Relaxed crystal structures

In2GeSe (P21/m), relaxed in r2SCAN+rVV10:
{"group": "P2_1/m", "cell": {"a": 7.82, "b": 4.011, "c": 7.131, "beta": 102.47}, "sites": [["In", "2e", 0.188, 0.25, 0.1558], ["In", "2e", 0.3263, 0.25, 0.6081], ["Ge", "2e", 0.5157, 0.25, 0.1147], ["Se", "2e", 1.0096, 0.25, 0.762]]}

In3AsSe6 (Pm), relaxed in r2SCAN+rVV10:
{"group": "Pm", "cell": {"a": 6.783, "b": 3.924, "c": 10.392, "beta": 115.04}, "sites": [["In", "1a", 0.712, 0, 0.136], ["In", "1b", 0.2425, 0.5, 0.1571], ["In", "1a", 0.3107, 0, 0.5358], ["As", "1b", -0.1788, 0.5, 0.5426], ["Se", "1a", -0.0253, 0, 0.0124], ["Se", "1b", 0.456, 0.5, -0.0088], ["Se", "1a", 0.5505, 0, 0.336], ["Se", "1b", 0.0656, 0.5, 0.3517], ["Se", "1a", 0.0694, 0, 0.6891], ["Se", "1b", 0.6014, 0.5, 0.6808]]}

In2Se3 (Cm), no spin, relaxed in r2SCAN+rVV10:
{"group": "Cm", "cell": {"a": 6.984, "b": 3.941, "c": 9.793, "beta": 104.86}, "sites": [["In", "2a", 0, 0, 0], ["In", "2a", 0.1788, 0, 0.5971], ["Se", "2a", 0.3739, 0, 0.1394], ["Se", "2a", 0.5201, 0, 0.7996], ["Se", "2a", 0.8013, 0, 0.4591]]}

In3AsSe6 (P21/m), no spin, relaxed in r2SCAN+rVV10:
{"group": "P2_1/m", "cell": {"a": 10.543, "b": 3.908, "c": 13.083, "beta": 111.4}, "sites": [["In", "2e", 0.0717, 0.25, 0.274], ["In", "2e", 0.1646, 0.25, 0.9809], ["In", "2e", 0.6659, 0.25, 0.481], ["As", "2e", 0.5679, 0.25, 0.7679], ["Se", "2e", 0.3242, 0.25, 0.6616], ["Se", "2e", 0.3715, 0.25, 0.3799], ["Se", "2e", 0.4396, 0.25, 0.106], ["Se", "2e", 0.8084, 0.25, 0.1472], ["Se", "2e", 0.8832, 0.25, 0.8753], ["Se", "2e", 0.9345, 0.25, 0.591]]}
